Relaxed structures: Fm-3m NaCl(100) on Pnma SrZrO3(001)

6 cells of NaCl(100) on 2 of SrZrO3(001), with [001] along [100]; the film is strained by +4.9% and −1.5% in the plane and −0.4% along its normal. The learned potential PET-MAD placed the film on the substrate, for up to three pairs of terminations. DFT then relaxed up to 6 Å on each side of the interface, with the rest of the substrate held and the rest of the film rigid, and the same atoms of each slab alone.

The interface (42 Cl, 42 Na, 84 O, 28 Sr and 28 Zr atoms), relaxed in r2SCAN+rVV10:
224
Lattice="5.8258 0 0 0 16.406 0 0 0 51.2" pbc="T T F"
O 1.919 0.054 6.609
O 1.92 4.051 6.608
O 1.919 8.257 6.609
O 1.92 12.254 6.608
O 5.608 6.154 7.112
O 5.608 14.357 7.112
Sr 3.055 6.155 7.321
Sr 3.055 14.358 7.321
Sr 3.083 2.054 7.483
Sr 3.083 10.257 7.483
O 5.647 2.052 7.557
Zr 0.242 4.15 7.552
Zr 0.242 8.158 7.551
O 5.647 10.255 7.557
Zr 0.242 12.353 7.552
Zr 0.242 16.361 7.551
O 4.127 4.293 8.704
O 4.128 8.012 8.705
O 4.127 12.496 8.704
O 4.128 16.215 8.705
O 1.122 4.355 9.305
O 1.123 7.947 9.303
O 1.122 12.558 9.305
O 1.123 16.15 9.303
O 2.739 2.052 9.976
O 2.739 10.255 9.976
Zr 2.95 0.008 10.376
Sr 0.183 2.052 10.437
Zr 2.95 4.094 10.377
Sr 5.63 6.154 10.41
Zr 2.95 8.211 10.376
Sr 0.183 10.255 10.437
Zr 2.95 12.297 10.377
Sr 5.63 14.357 10.41
O 3.033 6.153 10.786
O 3.033 14.356 10.786
O 4.588 0.313 11.629
O 4.588 3.789 11.629
O 4.588 8.516 11.629
O 4.588 11.992 11.629
O 1.675 0.313 12.065
O 1.675 3.789 12.065
O 1.675 8.516 12.065
O 1.675 11.992 12.065
O 0.107 6.152 12.872
O 0.107 14.355 12.872
Zr 0 0 13.292
Sr 3.091 2.051 13.257
Zr 0 4.102 13.292
Sr 2.735 6.152 13.328
Zr 0 8.203 13.292
Sr 3.091 10.254 13.257
Zr 0 12.305 13.292
Sr 2.735 14.355 13.328
O 5.718 2.051 13.713
O 5.718 10.254 13.713
O 4.151 4.414 14.52
O 4.151 7.89 14.52
O 4.151 12.617 14.52
O 4.151 16.093 14.52
O 1.238 4.414 14.956
O 1.238 7.89 14.956
O 1.238 12.617 14.956
O 1.238 16.093 14.956
O 2.806 2.051 15.763
O 2.806 10.254 15.763
Sr 5.648 6.152 16.148
Sr 5.648 14.355 16.148
Zr 2.913 0 16.183
Sr 0.178 2.051 16.219
Zr 2.913 4.102 16.183
Zr 2.913 8.203 16.183
Sr 0.178 10.254 16.219
Zr 2.913 12.305 16.183
O 3.02 6.152 16.604
O 3.02 14.355 16.604
O 4.588 0.313 17.41
O 4.588 3.789 17.41
O 4.588 8.516 17.41
O 4.588 11.992 17.41
O 1.675 0.313 17.847
O 1.675 3.789 17.847
O 1.675 8.516 17.847
O 1.675 11.992 17.847
O 0.107 6.152 18.654
O 0.107 14.355 18.654
Sr 3.091 2.051 19.038
Sr 3.091 10.254 19.038
Zr 0 0 19.074
Zr 0 4.102 19.074
Sr 2.735 6.152 19.11
Zr 0 8.203 19.074
Zr 0 12.305 19.074
Sr 2.735 14.355 19.11
O 5.718 2.051 19.495
O 5.718 10.254 19.495
O 4.151 4.414 20.302
O 4.151 7.89 20.302
O 4.151 12.617 20.302
O 4.151 16.093 20.302
O 1.251 7.87 20.72
O 1.251 12.637 20.72
O 1.256 4.399 20.753
O 1.256 16.108 20.753
O 2.781 10.254 21.54
O 2.825 2.051 21.557
Sr 0.243 2.051 21.939
Sr 5.65 6.18 21.931
Sr 5.65 14.328 21.931
Zr 2.929 0.006 21.977
Zr 2.929 4.096 21.977
Zr 2.857 8.212 21.988
Sr 0.174 10.254 21.979
Zr 2.857 12.296 21.988
O 3.074 6.159 22.372
O 3.075 14.348 22.372
O 4.772 0.251 23.047
O 4.772 3.851 23.047
O 4.622 8.528 23.13
O 4.622 11.98 23.13
O 1.59 8.475 23.613
O 1.59 12.033 23.613
O 1.838 0.219 23.718
O 1.838 3.883 23.718
O 0.158 6.196 24.588
O 0.158 14.312 24.588
Zr 5.741 0.035 24.77
Zr 5.741 4.067 24.77
Sr 2.725 6.063 24.806
Sr 2.725 14.445 24.806
Zr 5.528 8.218 24.859
Zr 5.529 12.29 24.859
Sr 2.707 10.254 25.009
O 0.255 2.051 25.212
Sr 2.938 2.051 25.204
O 0.095 10.254 25.423
O 4.122 4.26 25.8
O 3.779 8.058 25.753
O 3.779 12.45 25.753
O 4.122 16.248 25.8
Cl 1.496 4.51 27.297
Cl 1.496 16 27.297
Na 5.575 10.255 27.782
Na 4.676 4.71 27.894
Cl 0.084 7.552 27.905
Na 2.968 7.707 27.864
Na 2.969 12.803 27.864
Cl 0.084 12.958 27.904
Na 4.676 15.801 27.894
Na 1.139 2.052 28.138
Cl 2.644 10.255 28.072
Cl 4.251 2.052 28.254
Na 2.122 4.774 30.698
Cl 5.079 4.807 30.661
Cl 2.507 7.46 30.665
Na 5.432 7.548 30.653
Na 2.438 10.256 30.738
Cl 5.37 10.256 30.711
Na 5.433 12.965 30.652
Cl 2.508 13.052 30.664
Na 2.123 15.739 30.698
Cl 5.08 15.706 30.661
Cl 1.901 2.053 30.783
Na 4.844 2.053 30.823
Na 2.284 2.053 33.476
Cl 5.197 2.053 33.476
Cl 2.284 4.788 33.476
Na 5.197 4.788 33.476
Na 2.284 7.522 33.476
Cl 5.197 7.522 33.476
Cl 2.284 10.256 33.476
Na 5.197 10.256 33.476
Na 2.284 12.991 33.476
Cl 5.197 12.991 33.476
Cl 2.284 15.725 33.476
Na 5.197 15.725 33.476
Cl 2.284 2.053 36.241
Na 5.197 2.053 36.241
Na 2.284 4.788 36.241
Cl 5.197 4.788 36.241
Cl 2.284 7.522 36.241
Na 5.197 7.522 36.241
Na 2.284 10.256 36.241
Cl 5.197 10.256 36.241
Cl 2.284 12.991 36.241
Na 5.197 12.991 36.241
Na 2.284 15.725 36.241
Cl 5.197 15.725 36.241
Na 2.284 2.053 39.006
Cl 5.197 2.053 39.006
Cl 2.284 4.788 39.006
Na 5.197 4.788 39.006
Na 2.284 7.522 39.006
Cl 5.197 7.522 39.006
Cl 2.284 10.256 39.006
Na 5.197 10.256 39.006
Na 2.284 12.991 39.006
Cl 5.197 12.991 39.006
Cl 2.284 15.725 39.006
Na 5.197 15.725 39.006
Cl 2.284 2.055 41.76
Na 5.213 2.06 41.79
Na 2.3 4.794 41.79
Cl 5.197 4.789 41.76
Cl 2.284 7.523 41.76
Na 5.213 7.528 41.79
Na 2.3 10.263 41.79
Cl 5.197 10.258 41.76
Cl 2.284 12.992 41.76
Na 5.213 12.997 41.79
Na 2.3 15.732 41.79
Cl 5.197 15.726 41.76
Na 2.291 2.055 44.484
Na 5.204 4.79 44.484
Na 2.291 7.524 44.484
Na 5.204 10.258 44.484
Na 2.291 12.993 44.484
Na 5.204 15.727 44.484
Cl 5.203 2.054 44.588
Cl 2.29 4.788 44.588
Cl 5.203 7.522 44.588
Cl 2.29 10.257 44.588
Cl 5.203 12.991 44.588
Cl 2.29 15.725 44.588

The strained slab of Fm-3m NaCl(100) alone (42 Cl and 42 Na atoms), relaxed in r2SCAN+rVV10:
84
Lattice="5.8258 0 0 0 16.406 0 0 0 30.24" pbc="T T F"
Cl 5.28 2.056 6.772
Cl 2.366 4.786 6.772
Cl 5.276 7.523 6.776
Cl 2.365 10.258 6.779
Cl 5.276 12.995 6.776
Cl 2.367 15.733 6.771
Na 2.348 2.058 6.871
Na 5.28 4.788 6.885
Na 2.366 7.528 6.883
Na 5.278 10.26 6.88
Na 2.366 12.992 6.882
Na 5.279 15.731 6.884
Cl 2.36 2.054 9.601
Na 5.279 2.056 9.557
Na 2.365 4.788 9.567
Cl 5.273 4.789 9.603
Cl 2.362 7.523 9.603
Na 5.275 7.523 9.568
Na 2.361 10.258 9.567
Cl 5.274 10.258 9.601
Cl 2.362 12.992 9.603
Na 5.276 12.994 9.568
Na 2.365 15.728 9.566
Cl 5.273 15.727 9.602
Na 2.354 2.055 12.357
Cl 5.267 2.055 12.357
Cl 2.354 4.79 12.357
Na 5.267 4.79 12.357
Na 2.354 7.524 12.357
Cl 5.267 7.524 12.357
Cl 2.354 10.258 12.357
Na 5.267 10.258 12.357
Na 2.354 12.993 12.357
Cl 5.267 12.993 12.357
Cl 2.354 15.727 12.357
Na 5.267 15.727 12.357
Cl 2.354 2.055 15.122
Na 5.267 2.055 15.122
Na 2.354 4.79 15.122
Cl 5.267 4.79 15.122
Cl 2.354 7.524 15.122
Na 5.267 7.524 15.122
Na 2.354 10.258 15.122
Cl 5.267 10.258 15.122
Cl 2.354 12.993 15.122
Na 5.267 12.993 15.122
Na 2.354 15.727 15.122
Cl 5.267 15.727 15.122
Na 2.354 2.055 17.887
Cl 5.267 2.055 17.887
Cl 2.354 4.79 17.887
Na 5.267 4.79 17.887
Na 2.354 7.524 17.887
Cl 5.267 7.524 17.887
Cl 2.354 10.258 17.887
Na 5.267 10.258 17.887
Na 2.354 12.993 17.887
Cl 5.267 12.993 17.887
Cl 2.354 15.727 17.887
Na 5.267 15.727 17.887
Cl 2.353 2.057 20.641
Cl 5.266 4.791 20.641
Cl 2.353 7.526 20.641
Cl 5.266 10.26 20.641
Cl 2.353 12.994 20.641
Cl 5.266 15.729 20.641
Na 5.282 2.062 20.672
Na 2.369 4.796 20.672
Na 5.282 7.53 20.672
Na 2.369 10.265 20.672
Na 5.282 12.999 20.672
Na 2.369 15.734 20.672
Na 2.361 2.057 23.365
Na 5.274 4.792 23.365
Na 2.361 7.526 23.365
Na 5.274 10.26 23.365
Na 2.361 12.995 23.365
Na 5.274 15.729 23.365
Cl 5.272 2.056 23.47
Cl 2.36 4.79 23.47
Cl 5.272 7.524 23.47
Cl 2.36 10.259 23.47
Cl 5.272 12.993 23.47
Cl 2.36 15.727 23.47

The interface (42 Cl, 42 Na, 84 O, 28 Sr and 28 Zr atoms), relaxed in r2SCAN+rVV10:
224
Lattice="5.8258 0 0 0 16.406 0 0 0 51.2" pbc="T T F"
O 3.854 0.058 6.559
O 3.854 8.261 6.559
O 1.856 3.995 6.683
O 1.856 12.198 6.683
O 0.119 6.17 7.235
O 0.119 14.373 7.235
Sr 2.794 6.202 7.517
Sr 2.794 14.405 7.517
Sr 2.951 2.092 7.609
Zr 5.497 8.143 7.584
Sr 2.951 10.295 7.609
Zr 5.497 16.346 7.584
Zr 0.204 4.144 7.673
Zr 0.204 12.347 7.673
O 5.69 2.047 7.797
O 5.69 10.25 7.797
O 4.084 4.371 8.759
O 4.084 12.574 8.759
O 1.447 8.005 9.023
O 1.447 16.208 9.023
O 4.395 7.757 9.149
O 4.395 15.96 9.149
O 1.12 4.295 9.418
O 1.12 12.498 9.418
O 2.854 2.05 10.114
O 2.854 10.253 10.114
Zr 2.89 -0.002 10.513
Sr 0.147 2.05 10.508
Zr 2.958 4.105 10.499
Sr 5.743 6.191 10.514
Zr 2.89 8.201 10.513
Sr 0.147 10.253 10.508
Zr 2.958 12.308 10.499
Sr 5.743 14.394 10.514
O 2.907 6.142 10.934
O 2.907 14.345 10.934
O 4.588 0.313 11.744
O 4.588 3.789 11.744
O 4.588 8.516 11.744
O 4.588 11.992 11.744
O 1.675 0.313 12.18
O 1.675 3.789 12.18
O 1.675 8.516 12.18
O 1.675 11.992 12.18
O 0.107 6.152 12.987
O 0.107 14.355 12.987
Zr 0 0 13.408
Sr 3.091 2.051 13.372
Zr 0 4.102 13.408
Sr 2.735 6.152 13.443
Zr 0 8.203 13.408
Sr 3.091 10.254 13.372
Zr 0 12.305 13.408
Sr 2.735 14.355 13.443
O 5.718 2.051 13.828
O 5.718 10.254 13.828
O 4.151 4.414 14.635
O 4.151 7.89 14.635
O 4.151 12.617 14.635
O 4.151 16.093 14.635
O 1.238 4.414 15.071
O 1.238 7.89 15.071
O 1.238 12.617 15.071
O 1.238 16.093 15.071
O 2.806 2.051 15.878
O 2.806 10.254 15.878
Zr 2.913 0 16.299
Sr 0.178 2.051 16.334
Zr 2.913 4.102 16.299
Sr 5.648 6.152 16.263
Zr 2.913 8.203 16.299
Sr 0.178 10.254 16.334
Zr 2.913 12.305 16.299
Sr 5.648 14.355 16.263
O 3.02 6.152 16.719
O 3.02 14.355 16.719
O 4.588 0.313 17.526
O 4.588 3.789 17.526
O 4.588 8.516 17.526
O 4.588 11.992 17.526
O 1.675 0.313 17.962
O 1.675 3.789 17.962
O 1.675 8.516 17.962
O 1.675 11.992 17.962
O 0.107 6.152 18.769
O 0.107 14.355 18.769
Zr 0 0 19.19
Sr 3.091 2.051 19.154
Zr 0 4.102 19.19
Sr 2.735 6.152 19.225
Zr 0 8.203 19.19
Sr 3.091 10.254 19.154
Zr 0 12.305 19.19
Sr 2.735 14.355 19.225
O 5.718 2.051 19.61
O 5.718 10.254 19.61
O 4.151 4.414 20.417
O 4.151 7.89 20.417
O 4.151 12.617 20.417
O 4.151 16.093 20.417
O 1.341 15.994 20.665
O 1.294 7.917 20.774
O 1.232 4.336 20.893
O 1.221 12.541 20.88
O 2.883 10.241 21.679
O 3.059 2.068 21.845
Sr 5.682 14.352 21.978
Zr 2.842 16.377 22.042
Sr 0.01 2.227 22.109
Zr 2.902 4.167 22.104
Zr 2.967 8.217 22.117
Sr 0.156 10.206 22.069
Zr 2.889 12.288 22.09
Sr 0.037 6.292 22.182
O 2.958 14.318 22.396
O 2.771 6.186 22.496
O 1.106 0.256 23.164
O 4.725 4.273 23.203
O 4.69 11.976 23.208
O 1.384 8.553 23.459
O 4.436 8.346 23.601
O 1.763 12.028 23.839
O 3.947 16.395 23.793
O 1.751 3.889 23.857
O 0.139 14.345 24.495
O 5.553 2.032 24.733
Zr 0.029 0.012 24.82
Zr 5.663 4.043 24.942
Zr 5.678 12.352 24.881
Sr 2.736 14.43 24.903
Sr 2.879 1.937 24.961
Sr 2.96 6.051 25.053
Sr 3.119 10.321 25.087
O 0.182 6.162 25.182
Zr 0.399 8.297 25.163
O 5.822 10.311 25.529
O 1.612 0.032 25.93
O 4.035 12.626 25.887
O 4.011 3.989 25.966
O 2.166 8.21 25.983
Cl 4.288 16.368 27.364
Cl 0.862 2.96 27.694
Cl 0.885 13.492 27.715
Na 0.16 5.606 27.949
Na 0.18 10.794 27.892
Na 3.735 3.099 27.991
Cl 5.59 8.176 28.019
Na 3.787 13.402 27.953
Na 1.106 16.385 28.021
Na 2.756 8.229 28.142
Cl 3.002 5.677 28.239
Cl 3.08 10.788 28.177
Na 0.614 13.637 30.645
Cl 0.671 0.013 30.7
Cl 3.492 2.695 30.693
Na 0.603 2.78 30.663
Cl 3.505 13.731 30.691
Na 3.631 0.006 30.779
Cl 0.315 5.461 30.78
Na 3.259 5.514 30.847
Na 0.226 8.212 30.787
Na 3.28 10.93 30.817
Cl 0.344 10.953 30.758
Cl 3.16 8.225 30.886
Na 0.465 0.01 33.537
Cl 3.377 0.01 33.537
Cl 0.465 2.745 33.537
Na 3.377 2.745 33.537
Na 0.465 5.479 33.537
Cl 3.377 5.479 33.537
Cl 0.465 8.213 33.537
Na 3.377 8.213 33.537
Na 0.465 10.948 33.537
Cl 3.377 10.948 33.537
Cl 0.465 13.682 33.537
Na 3.377 13.682 33.537
Cl 0.465 0.01 36.302
Na 3.377 0.01 36.302
Na 0.465 2.745 36.302
Cl 3.377 2.745 36.302
Cl 0.465 5.479 36.302
Na 3.377 5.479 36.302
Na 0.465 8.213 36.302
Cl 3.377 8.213 36.302
Cl 0.465 10.948 36.302
Na 3.377 10.948 36.302
Na 0.465 13.682 36.302
Cl 3.377 13.682 36.302
Na 0.465 0.01 39.067
Cl 3.377 0.01 39.067
Cl 0.465 2.745 39.067
Na 3.377 2.745 39.067
Na 0.465 5.479 39.067
Cl 3.377 5.479 39.067
Cl 0.465 8.213 39.067
Na 3.377 8.213 39.067
Na 0.465 10.948 39.067
Cl 3.377 10.948 39.067
Cl 0.465 13.682 39.067
Na 3.377 13.682 39.067
Cl 0.464 0.012 41.821
Cl 3.377 2.746 41.821
Cl 0.464 5.481 41.821
Cl 3.377 8.215 41.821
Cl 0.464 10.949 41.821
Cl 3.377 13.684 41.821
Na 3.393 0.017 41.852
Na 0.48 2.751 41.852
Na 3.393 5.486 41.852
Na 0.48 8.22 41.852
Na 3.393 10.954 41.852
Na 0.48 13.689 41.852
Na 0.471 0.012 44.545
Na 3.384 2.747 44.545
Na 0.471 5.481 44.545
Na 3.384 8.215 44.545
Na 0.471 10.95 44.545
Na 3.384 13.684 44.545
Cl 3.383 0.011 44.65
Cl 0.47 2.745 44.65
Cl 3.383 5.48 44.65
Cl 0.47 8.214 44.65
Cl 3.383 10.948 44.65
Cl 0.47 13.683 44.65
